Relaxed surfaces of MgIr2 (P63/mmc)

Miller indices refer to the conventional cell with roughly a = 5.2 Å, c = 8.4 Å. A slab's termination, or an adsorbate's site, needn't be the most stable one. Unless it was free, the lattice is the bulk crystal's, which may come from another functional.

A (10-12) slab (32 Ir and 16 Mg atoms), relaxed in PBEsol:
48
Lattice="5.1561 0 0 0 12.2277 0 0 0 26.347" pbc="T T F"
Mg 0 2.959 7.464
Ir 1.302 0.486 7.662
Ir 3.854 0.486 7.662
Mg 2.578 10.074 8.108
Ir 0 6.151 8.291
Ir 2.578 2.361 8.711
Ir 0 8.515 8.701
Ir 0 11.107 9.038
Mg 2.578 6.945 9.134
Ir 1.261 4.423 9.55
Ir 3.895 4.423 9.55
Mg 0 1.682 10.093
Mg 2.578 12.094 10.264
Ir 1.331 9.441 10.648
Ir 3.825 9.441 10.648
Mg 0 6.748 11.046
Ir 2.578 2.769 11.183
Ir 2.578 5.318 11.627
Ir 0 11.455 11.62
Ir 2.578 7.856 12.133
Mg 0 3.811 12.213
Ir 1.332 1.183 12.672
Ir 3.824 1.183 12.672
Mg 2.578 10.722 13.095
Mg 0 8.838 13.252
Ir 1.246 6.149 13.675
Ir 3.91 6.149 13.675
Mg 2.578 3.521 14.134
Ir 0 11.703 14.214
Ir 0 2.014 14.72
Ir 2.578 8.104 14.727
Ir 0 4.563 15.164
Mg 2.578 0.584 15.301
Ir 1.247 10.118 15.699
Ir 3.909 10.118 15.699
Mg 0 7.465 16.083
Mg 2.578 5.65 16.254
Ir 1.317 2.909 16.797
Ir 3.839 2.909 16.797
Mg 0 0.386 17.213
Ir 2.578 8.452 17.309
Ir 0 4.971 17.636
Ir 2.578 11.044 17.646
Ir 2.578 1.18 18.056
Mg 0 9.486 18.239
Ir 1.276 6.846 18.685
Ir 3.88 6.846 18.685
Mg 2.578 4.372 18.883

A (10-11) slab (48 Ir and 24 Mg atoms), relaxed in PBEsol:
72
Lattice="5.1561 0 0 0 18.942 0 0 0 26.1336" pbc="T T F"
Ir 0 1.204 7.596
Ir 0 3.583 7.648
Mg 0 16.586 7.823
Mg 2.578 7.628 8.004
Mg 0 11.758 8.17
Ir 2.578 11.908 8.215
Mg 2.578 2.297 8.25
Ir 1.314 5.297 8.844
Ir 3.842 5.297 8.844
Ir 1.304 14.212 8.765
Ir 3.852 14.212 8.765
Ir 2.578 16.469 9.103
Ir 0 7.459 9.224
Ir 1.252 18.777 9.262
Ir 3.904 18.777 9.262
Ir 1.363 9.739 9.419
Ir 3.793 9.739 9.419
Mg 0 2.655 10.091
Mg 2.578 12.16 10.602
Ir 2.578 4.15 10.701
Mg 0 16.494 10.682
Ir 0 13.571 10.775
Ir 2.578 1.485 10.948
Mg 2.578 7.158 10.901
Ir 0 11.01 11.311
Ir 2.578 17.828 11.289
Mg 0 5.435 11.485
Ir 0 8.543 11.451
Mg 2.578 14.876 11.474
Mg 0 0.3 11.964
Mg 2.578 9.801 12.357
Ir 1.242 3.001 12.682
Ir 3.914 3.001 12.682
Ir 1.31 12.529 12.901
Ir 3.846 12.529 12.901
Ir 2.578 5.26 13.067
Ir 0 14.731 13.067
Ir 1.31 16.934 13.232
Ir 3.846 16.934 13.232
Ir 1.242 7.52 13.451
Ir 3.914 7.52 13.451
Mg 2.578 0.72 13.776
Mg 0 10.221 14.17
Mg 0 5.086 14.648
Ir 0 1.978 14.683
Mg 2.578 14.587 14.659
Ir 2.578 11.635 14.845
Ir 0 18.453 14.823
Mg 2.578 3.363 15.233
Ir 2.578 9.036 15.186
Ir 2.578 6.371 15.433
Ir 0 15.892 15.358
Mg 0 12.969 15.452
Mg 2.578 17.303 15.532
Mg 0 7.866 16.043
Ir 1.363 0.782 16.715
Ir 3.793 0.782 16.715
Ir 0 3.062 16.909
Ir 1.252 10.686 16.872
Ir 3.904 10.686 16.872
Ir 2.578 12.993 17.031
Ir 1.314 5.224 17.289
Ir 3.842 5.224 17.289
Ir 1.304 15.251 17.368
Ir 3.852 15.251 17.368
Mg 2.578 8.223 17.883
Ir 2.578 17.555 17.918
Mg 0 17.705 17.963
Mg 2.578 2.893 18.13
Mg 0 12.877 18.31
Ir 0 6.938 18.485
Ir 0 9.317 18.537

A (10-10) slab (24 Ir and 12 Mg atoms), relaxed in PBEsol:
36
Lattice="5.1561 0 0 0 8.3523 0 0 0 26.3205" pbc="T T F"
Ir 2.578 6.264 7.166
Mg 0 4.674 7.45
Mg 0 7.855 7.45
Ir 1.215 2.088 8.004
Ir 3.941 2.088 8.004
Ir 2.578 4.182 8.719
Ir 2.578 8.346 8.719
Ir 1.267 6.264 9.455
Ir 3.889 6.264 9.455
Mg 0 0.597 10.242
Ir 2.578 2.088 10.216
Mg 0 3.579 10.242
Ir 0 6.264 11.6
Mg 2.578 4.753 11.692
Mg 2.578 7.775 11.692
Ir 1.319 2.088 12.379
Ir 3.837 2.088 12.379
Ir 0 0 13.16
Ir 0 4.176 13.16
Ir 1.319 6.264 13.941
Ir 3.837 6.264 13.941
Mg 2.578 0.577 14.629
Mg 2.578 3.599 14.629
Ir 0 2.088 14.72
Mg 0 4.773 16.078
Ir 2.578 6.264 16.105
Mg 0 7.756 16.078
Ir 1.267 2.088 16.866
Ir 3.889 2.088 16.866
Ir 2.578 0.006 17.601
Ir 2.578 4.17 17.601
Ir 1.215 6.264 18.317
Ir 3.941 6.264 18.317
Mg 0 0.497 18.871
Mg 0 3.679 18.871
Ir 2.578 2.088 19.155

A (20-23) slab (48 Ir and 24 Mg atoms), relaxed in PBEsol with the first 31 atoms held:
72
Lattice="5.1561 0 0 2.578 21.4124 0 0 0 26.0736" pbc="T T F"
Ir 3.827 15.141 11.132
Ir 6.485 15.141 11.132
Ir 2.578 4.391 11.186
Ir 2.578 6.98 11.295
Ir 2.578 9.57 11.404
Ir 3.907 20.232 11.458
Ir 6.405 20.232 11.458
Mg 2.578 12.551 11.947
Mg 5.156 5.599 12.095
Ir 5.156 0.929 12.166
Mg 2.578 17.671 12.237
Mg 5.156 10.719 12.385
Ir 1.329 3.038 12.873
Ir 3.827 3.038 12.873
Ir 5.156 13.701 12.928
Ir 5.156 16.29 13.037
Ir 5.156 18.879 13.146
Ir 1.249 8.129 13.2
Ir 3.907 8.129 13.2
Mg 2.578 0.448 13.688
Mg 2.578 14.908 13.837
Ir 2.578 10.238 13.908
Mg 2.578 5.568 13.979
Mg 2.578 20.028 14.127
Ir 3.907 12.347 14.615
Ir 6.405 12.347 14.615
Ir 5.156 1.598 14.67
Ir 5.156 4.187 14.779
Ir 5.156 6.776 14.887
Ir 3.827 17.439 14.942
Ir 6.485 17.439 14.942
Mg 5.156 4.063 7.474
Ir 5.156 7.278 7.881
Ir 1.298 1.615 8.026
Ir 3.858 1.615 8.026
Ir 5.156 9.641 8.154
Mg 2.578 8.239 8.646
Ir 2.578 3.612 8.802
Mg 5.156 20.49 8.848
Mg 2.578 13.486 9.191
Ir 1.252 5.763 9.38
Ir 3.904 5.763 9.38
Ir 5.156 0.237 9.641
Ir 2.578 16.615 9.57
Ir 1.335 10.989 9.716
Ir 3.821 10.989 9.716
Ir 2.578 19.015 9.665
Mg 5.156 3.15 10.254
Mg 5.156 17.546 10.301
Mg 5.156 8.302 10.537
Ir 5.156 12.977 10.516
Mg 2.578 1.382 10.687
Mg 2.578 2.854 15.189
Mg 5.156 9.748 15.325
Ir 5.156 19.707 15.578
Mg 2.578 8.031 15.706
Mg 5.156 15.02 15.766
Ir 1.301 0.398 16.429
Ir 3.856 0.398 16.429
Ir 2.578 13.503 16.431
Ir 2.578 10.854 16.463
Ir 2.578 15.908 16.469
Ir 1.346 4.782 16.92
Ir 3.81 4.782 16.92
Mg 2.578 19.264 16.856
Mg 5.156 11.972 17.195
Ir 5.156 6.991 17.304
Ir 2.578 2.458 17.565
Mg 5.156 2.553 17.758
Ir 1.259 9.194 17.821
Ir 3.897 9.194 17.821
Mg 2.578 6.831 18.403

A (11-22) slab (40 Ir and 20 Mg atoms), relaxed in PBEsol:
60
Lattice="8.9306 0 0 0 9.8156 0 0 0 25.2885" pbc="T T F"
Ir 1.519 5.343 7.304
Mg 7.336 1.666 8.133
Mg 6.068 6.523 8.159
Ir 3.57 4.58 8.288
Ir 0.961 9.582 8.304
Ir 4.311 2.078 8.427
Ir 8.259 4.686 8.37
Ir 0.051 7.069 8.396
Ir 5.119 9.613 8.36
Mg 1.508 2.627 8.571
Mg 2.958 7.546 8.572
Ir 5.981 3.917 9.112
Ir 7.432 8.932 9.09
Mg 2.951 0.32 10.196
Mg 1.5 5.241 10.208
Ir 8.907 0.879 10.42
Ir 8.151 3.345 10.412
Ir 4.449 5.761 10.396
Ir 5.309 8.249 10.395
Ir 3.708 3.308 10.535
Ir 0.714 8.228 10.508
Mg 5.913 1.319 10.794
Mg 7.467 6.233 10.796
Ir 2.947 7.544 11.496
Ir 1.52 2.624 11.55
Mg 5.942 3.901 12.294
Mg 7.448 8.82 12.3
Ir 0 4.399 12.644
Ir 5.242 6.82 12.622
Ir 0.81 6.896 12.626
Ir 4.465 9.306 12.644
Ir 8.121 1.902 12.662
Ir 3.689 1.978 12.666
Mg 2.988 4.896 12.995
Mg 1.483 9.793 12.989
Ir 7.411 6.173 13.738
Ir 5.984 1.254 13.792
Mg 1.463 2.564 14.493
Mg 3.017 7.479 14.495
Ir 8.217 0.569 14.78
Ir 5.223 5.489 14.753
Ir 3.621 0.548 14.893
Ir 4.481 3.036 14.893
Ir 0.78 5.452 14.876
Ir 0.024 7.919 14.869
Mg 7.431 3.557 15.081
Mg 5.979 8.478 15.092
Ir 2.95 4.88 16.176
Ir 1.499 9.681 16.198
Mg 5.973 1.251 16.717
Mg 7.422 6.171 16.717
Ir 8.88 1.728 16.892
Ir 0.671 4.111 16.919
Ir 4.62 6.719 16.861
Ir 3.812 8.999 16.928
Ir 5.36 4.217 17
Ir 7.97 9.031 16.985
Mg 2.863 2.275 17.13
Mg 1.595 7.131 17.156
Ir 7.412 3.454 17.984

A (20-21) slab (40 Ir and 20 Mg atoms), relaxed in PBEsol with the first 23 atoms held:
60
Lattice="5.1561 0 0 2.578 17.2911 0 0 0 24.7451" pbc="T T F"
Ir 2.578 10.95 10.606
Mg 5.156 7.089 11.114
Mg 2.578 2.67 11.474
Ir 2.578 8.537 11.549
Ir 3.907 17.2 11.482
Ir 6.405 17.2 11.482
Ir 2.578 14.985 11.684
Ir 5.156 4.142 11.819
Mg 5.156 10.008 11.895
Ir 3.907 12.769 11.886
Ir 6.405 12.769 11.886
Mg 2.578 5.589 12.254
Ir 5.156 1.728 12.763
Mg 5.156 15.158 13.271
Ir 1.329 7.978 13.639
Ir 3.827 7.978 13.639
Mg 2.578 10.739 13.631
Ir 2.578 16.606 13.706
Ir 5.156 5.763 13.841
Ir 1.329 3.547 14.043
Ir 3.827 3.547 14.043
Ir 5.156 12.211 13.976
Mg 2.578 0.786 14.052
Ir 1.247 0.821 7.218
Ir 3.909 0.821 7.218
Mg 5.156 3.501 7.401
Ir 2.578 5.19 7.521
Ir 5.156 11.02 7.546
Mg 2.578 10.965 7.589
Ir 3.884 13.475 7.563
Ir 6.428 13.475 7.563
Ir 5.156 15.774 7.585
Mg 5.156 6.711 8.161
Ir 2.578 2.737 8.525
Mg 2.578 16.082 8.729
Ir 3.93 9.181 9.198
Ir 6.382 9.181 9.198
Ir 2.578 0.304 9.358
Ir 2.578 6.92 9.49
Mg 5.156 1.73 9.749
Ir 1.272 4.641 9.712
Ir 3.884 4.641 9.712
Mg 5.156 11.99 9.714
Ir 2.578 13.368 9.669
Mg 5.156 14.805 10.149
Mg 2.578 13.659 14.289
Ir 5.156 9.797 14.915
Mg 2.578 5.968 15.319
Mg 5.156 1.487 15.729
Ir 3.853 16.062 15.806
Ir 6.459 16.062 15.806
Ir 5.156 7.354 15.86
Ir 5.156 13.887 15.877
Mg 2.578 9.02 16.017
Ir 3.794 11.67 16.124
Ir 6.519 11.67 16.124
Ir 2.578 3.052 16.161
Mg 5.156 4.495 16.351
Ir 2.578 0.717 16.683
Mg 2.578 14.011 17.154

A (10-13) slab (40 Ir and 20 Mg atoms), relaxed in PBEsol with the first 18 atoms held:
60
Lattice="5.1561 0 0 2.578 15.7864 0 0 0 25.911" pbc="T T F"
Ir 3.827 13.753 10.888
Ir 6.485 13.753 10.888
Mg 2.578 0.641 11.001
Ir 5.156 4.617 11.664
Ir 2.578 8.208 11.885
Ir 5.156 11.8 12.106
Mg 2.578 15.775 12.769
Ir 1.329 2.663 12.882
Ir 3.827 2.663 12.882
Mg 2.578 5.377 12.97
Ir 5.156 14.207 13.066
Mg 5.156 7.251 13.162
Ir 3.907 9.964 13.251
Ir 6.405 9.964 13.251
Mg 2.578 12.638 13.364
Ir 2.578 0.828 14.026
Ir 5.156 4.419 14.248
Ir 2.578 8.01 14.469
Ir 2.578 15.587 7.329
Ir 2.578 3.675 7.702
Mg 5.156 7.583 8.155
Ir 3.877 10.279 8.239
Ir 6.435 10.279 8.239
Mg 2.578 12.823 8.296
Ir 1.308 1.677 8.427
Ir 3.848 1.677 8.427
Mg 5.156 14.817 8.449
Ir 2.578 5.939 8.457
Mg 5.156 4.27 8.599
Ir 2.578 8.422 9.276
Ir 5.156 12.015 9.521
Ir 2.578 15.578 9.782
Mg 2.578 3.716 10.414
Ir 1.245 6.465 10.536
Ir 3.911 6.465 10.536
Mg 5.156 9.159 10.637
Ir 5.156 2.192 10.708
Mg 2.578 11.011 10.777
Mg 5.156 11.955 15.093
Ir 3.822 14.638 15.228
Ir 6.491 14.638 15.228
Mg 5.156 1.692 15.301
Ir 2.578 10.422 15.4
Mg 2.578 3.504 15.486
Ir 1.326 6.188 15.612
Ir 3.83 6.188 15.612
Mg 5.156 8.916 15.754
Ir 2.578 0.656 16.578
Ir 2.578 12.889 16.597
Ir 5.156 4.254 16.869
Ir 3.878 10.856 17.529
Ir 6.435 10.856 17.529
Mg 5.156 13.519 17.476
Mg 2.578 8.315 17.624
Mg 2.578 15.697 17.64
Ir 5.156 6.76 17.685
Ir 1.3 2.374 17.865
Ir 3.856 2.374 17.865
Mg 2.578 5.05 17.972
Ir 5.156 8.978 18.597

A (11-23) slab (48 Ir and 24 Mg atoms), relaxed in PBEsol with the first 29 atoms held:
72
Lattice="8.9306 0 0 4.4653 11.3832 0 0 0 25.6401" pbc="T T F"
Mg 10.419 11.368 10.833
Ir 3.698 1.942 10.943
Ir 8.163 1.996 10.884
Ir 7.396 7.66 10.914
Mg 10.419 3.953 10.994
Ir 4.465 4.377 11.387
Mg 7.442 4.8 11.779
Ir 5.233 6.812 11.83
Ir 1.535 1.093 11.859
Ir 9.698 6.757 11.889
Mg 11.907 8.769 11.94
Ir 8.931 9.193 12.332
Mg 5.954 9.616 12.725
Ir 3.698 0.245 12.776
Ir 8.163 0.19 12.835
Ir 2.93 5.909 12.805
Mg 5.954 2.202 12.886
Ir 8.931 2.625 13.278
Mg 2.977 3.049 13.67
Ir 9.698 5.06 13.722
Ir 5.233 5.006 13.781
Mg 7.442 7.017 13.832
Ir 10.466 10.725 13.751
Ir 4.465 7.441 14.224
Mg 10.419 7.865 14.616
Ir 7.396 4.157 14.697
Ir 8.163 9.822 14.726
Ir 12.628 9.876 14.667
Mg 1.488 0.45 14.777
Ir 3.685 5.632 7.361
Mg 10.531 7.381 7.51
Ir 4.538 7.843 7.762
Ir 5.432 10.308 8.121
Ir 10.42 4.652 8.188
Mg 7.437 8.311 8.168
Ir 9.595 10.321 8.208
Mg 7.395 0.804 8.32
Ir 4.371 1.192 8.67
Ir 11.906 9.495 8.801
Mg 1.547 1.716 8.919
Ir 3.649 3.721 9
Mg 5.992 5.514 9.025
Ir 8.25 3.702 9.099
Ir 8.902 6.118 9.512
Ir 5.996 2.806 9.807
Mg 3.041 6.497 9.94
Ir 5.21 8.549 10.042
Ir 9.756 8.586 9.951
Mg 7.432 10.523 10.101
Ir 4.484 10.964 10.443
Ir 4.498 0.851 15.19
Mg 7.436 1.293 15.506
Ir 5.229 3.273 15.564
Ir 9.697 3.234 15.661
Mg 3.039 5.317 15.672
Ir 6.006 8.976 15.755
Ir 8.887 5.694 16.11
Ir 8.269 8.13 16.52
Mg 6.007 6.301 16.611
Ir 3.66 8.081 16.603
Mg 10.476 10.077 16.734
Ir 2.936 2.365 16.787
Ir 4.413 10.573 16.954
Mg 7.347 11.048 17.302
Ir 0.662 1.533 17.43
Ir 10.432 7.137 17.405
Ir 5.359 1.561 17.51
Mg 7.41 3.507 17.49
Ir 4.545 4.021 17.833
Mg 10.549 4.442 18.113
Ir 3.689 6.218 18.299
Ir 7.418 0.673 18.359

A (10-13) slab (80 Ir and 40 Mg atoms), relaxed in PBEsol:
120
Lattice="10.3122 0 0 2.578 15.7864 0 0 0 26.1325" pbc="T T F"
Ir 2.576 15.567 7.3
Ir 2.619 3.621 7.642
Ir 7.695 3.634 7.657
Mg 5.17 7.51 8.191
Mg 10.298 7.54 8.188
Ir 3.876 10.243 8.261
Ir 6.429 10.232 8.258
Ir 9.031 10.218 8.274
Ir 11.6 10.23 8.277
Mg 2.575 12.793 8.295
Ir 1.314 1.647 8.38
Ir 8.998 1.653 8.379
Mg 7.736 12.711 8.371
Ir 2.578 5.854 8.5
Ir 7.737 5.864 8.524
Mg 5.1 14.797 8.512
Mg 10.367 14.798 8.514
Mg 5.156 4.241 8.605
Mg 10.314 4.236 8.565
Ir 3.829 1.687 8.715
Ir 6.485 1.688 8.717
Ir 7.734 15.382 9.207
Ir 2.605 8.335 9.251
Ir 7.706 8.36 9.307
Ir 5.15 12.034 9.461
Ir 10.317 12.024 9.462
Ir 2.576 15.549 9.756
Mg 2.562 3.665 10.421
Mg 7.75 3.668 10.426
Ir 1.246 6.442 10.57
Ir 3.912 6.382 10.592
Ir 6.401 6.394 10.612
Ir 9.066 6.455 10.591
Mg 5.155 9.125 10.639
Mg 10.314 9.139 10.638
Ir 10.311 2.161 10.666
Mg 2.581 11.006 10.742
Ir 5.156 2.055 10.829
Mg 7.732 10.944 10.784
Ir 3.827 13.756 10.923
Ir 11.639 13.754 10.922
Ir 6.5 13.871 10.857
Ir 8.968 13.869 10.857
Mg 2.559 0.614 11.04
Mg 7.753 0.615 11.044
Ir 10.316 4.552 11.628
Ir 5.153 4.464 11.659
Ir 2.589 8.255 11.841
Ir 7.723 8.228 11.914
Ir 5.26 11.836 11.983
Ir 10.208 11.835 11.984
Ir 1.329 2.618 12.848
Mg 2.578 15.765 12.816
Mg 7.735 15.761 12.817
Ir 8.986 2.622 12.852
Ir 3.813 2.588 12.979
Ir 6.496 2.591 12.984
Mg 7.73 5.345 12.972
Mg 2.583 5.362 12.969
Ir 11.55 10.036 13.148
Ir 5.156 14.207 13.066
Ir 10.312 14.207 13.066
Mg 5.152 7.265 13.164
Mg 10.317 7.282 13.161
Ir 3.921 10.039 13.153
Ir 6.406 10.009 13.284
Ir 9.061 10.005 13.28
Mg 7.734 12.649 13.317
Mg 2.577 12.653 13.316
Ir 2.474 0.791 14.15
Ir 7.839 0.793 14.149
Ir 10.323 4.399 14.219
Ir 5.145 4.373 14.291
Ir 7.73 8.075 14.505
Ir 2.581 8.164 14.474
Mg 5.175 12.013 15.092
Mg 10.293 12.012 15.089
Ir 6.485 14.657 15.21
Ir 8.985 14.66 15.211
Mg 10.315 1.684 15.348
Ir 2.578 10.572 15.304
Ir 3.812 14.543 15.276
Ir 11.656 14.545 15.275
Mg 5.153 1.621 15.391
Mg 2.579 3.502 15.494
Mg 7.733 3.488 15.495
Ir 1.333 6.233 15.521
Ir 3.822 6.246 15.54
Ir 8.981 6.172 15.542
Ir 7.735 10.466 15.467
Ir 6.488 6.185 15.563
Mg 5.172 8.962 15.711
Mg 10.296 8.959 15.706
Ir 7.736 12.864 16.377
Ir 2.584 0.593 16.671
Ir 7.729 0.603 16.67
Ir 10.341 4.267 16.826
Ir 5.129 4.292 16.881
Ir 2.578 13.032 16.926
Ir 3.905 10.94 17.417
Ir 11.561 10.939 17.416
Mg 2.578 8.386 17.528
Ir 5.156 6.773 17.632
Ir 10.309 6.764 17.609
Mg 7.732 8.391 17.568
Mg 5.212 13.616 17.621
Mg 10.257 13.616 17.618
Ir 6.42 10.98 17.753
Ir 9.048 10.974 17.753
Mg 7.737 15.62 17.838
Mg 2.576 15.702 17.762
Ir 1.305 2.395 17.875
Ir 3.859 2.384 17.872
Ir 6.446 2.398 17.856
Ir 9.016 2.41 17.858
Mg 2.564 5.117 17.941
Mg 7.748 5.088 17.945
Ir 5.115 9.007 18.49
Ir 10.352 8.993 18.476
Ir 7.736 12.847 18.833
